Relaxed crystal structures

MgHf4Se8 (R-3m), relaxed in r2SCAN:
{"group": "R-3m", "cell": {"a": 7.458, "c": 19.585}, "sites": [["Mg", "3a", 0, 0, 0], ["Hf", "3b", 0, 0, 0.5], ["Hf", "9d", 0.5, 0, 0.5], ["Se", "6c", 0, 0, 0.2469], ["Se", "18h", 0.1659, 0.8341, 0.5825]]}

BaHf4S8 (R-3m), relaxed in r2SCAN:
{"group": "R-3m", "cell": {"a": 7.233, "c": 22.831}, "sites": [["Ba", "3a", 0, 0, 0], ["Hf", "3b", 0, 0, 0.5], ["Hf", "9d", 0.5, 0, 0.5], ["S", "6c", 0, 0, 0.2305], ["S", "18h", 0.1654, 0.8346, 0.5652]]}

BaTi4S8 (R-3m), relaxed in r2SCAN:
{"group": "R-3m", "cell": {"a": 6.887, "c": 22.862}, "sites": [["Ba", "3a", 0, 0, 0], ["Ti", "3b", 0, 0, 0.5], ["Ti", "9d", 0.5, 0, 0.5], ["S", "6c", 0, 0, 0.2283], ["S", "18h", 0.1651, 0.8349, 0.5624]]}

BaTi4S8 (R-3m), relaxed in PBEsol:
{"group": "R-3m", "cell": {"a": 6.752, "c": 22.65}, "sites": [["Ba", "3a", 0, 0, 0], ["Ti", "3b", 0, 0, 0.5], ["Ti", "9d", 0.5, 0, 0.5], ["S", "6c", 0, 0, 0.2296], ["S", "18h", 0.1646, 0.8354, 0.5635]]}

BaHf4S8 (R3m), relaxed in r2SCAN:
{"group": "R3m", "cell": {"a": 7.224, "c": 23.111}, "sites": [["Ba", "3a", 0, 0, 0.1692], ["Hf", "3a", 0, 0, -0.0015], ["Hf", "9b", 0.4997, 0.5003, 0.0006], ["S", "3a", 0, 0, 0.3972], ["S", "3a", 0, 0, 0.6041], ["S", "9b", 0.8341, 0.1659, 0.0644], ["S", "9b", 0.1661, 0.8339, 0.9352]]}

RaZr4S8 (R3m), relaxed in r2SCAN:
{"group": "R3m", "cell": {"a": 7.31, "c": 23.822}, "sites": [["Ra", "3a", 0, 0, 0.169], ["Zr", "3a", 0, 0, -0.0017], ["Zr", "9b", 0.4998, 0.5002, 0.0009], ["S", "3a", 0, 0, 0.3962], ["S", "3a", 0, 0, 0.6058], ["S", "9b", 0.8344, 0.1656, 0.0633], ["S", "9b", 0.1667, 0.8333, 0.9367]]}

RaHf4S8 (R3m), relaxed in r2SCAN:
{"group": "R3m", "cell": {"a": 7.227, "c": 23.791}, "sites": [["Ra", "3a", 0, 0, 0.169], ["Hf", "3a", 0, 0, -0.0012], ["Hf", "9b", 0.4997, 0.5003, 0.0006], ["S", "3a", 0, 0, 0.3956], ["S", "3a", 0, 0, 0.6058], ["S", "9b", 0.8338, 0.1662, 0.0627], ["S", "9b", 0.1661, 0.8339, 0.9373]]}

RaZr4S8 (R-3m), relaxed in r2SCAN:
{"group": "R-3m", "cell": {"a": 7.314, "c": 23.572}, "sites": [["Ra", "3a", 0, 0, 0], ["Zr", "3b", 0, 0, 0.5], ["Zr", "9d", 0.5, 0, 0.5], ["S", "6c", 0, 0, 0.2291], ["S", "18h", 0.1657, 0.8343, 0.5639]]}

RaZr4S8 (P2/m), relaxed in r2SCAN:
{"group": "P2/m", "cell": {"a": 6.339, "b": 7.308, "c": 8.12, "beta": 104.94}, "sites": [["Ra", "1g", 0.5, 0, 0.5], ["Zr", "1a", 0, 0, 0], ["Zr", "1b", 0, 0.5, 0], ["Zr", "2j", 0.5, 0.2558, 0], ["S", "2m", 0.7312, 0, 0.19], ["S", "2n", 0.7298, 0.5, 0.1901], ["S", "4o", 0.2291, 0.2511, 0.1919]]}
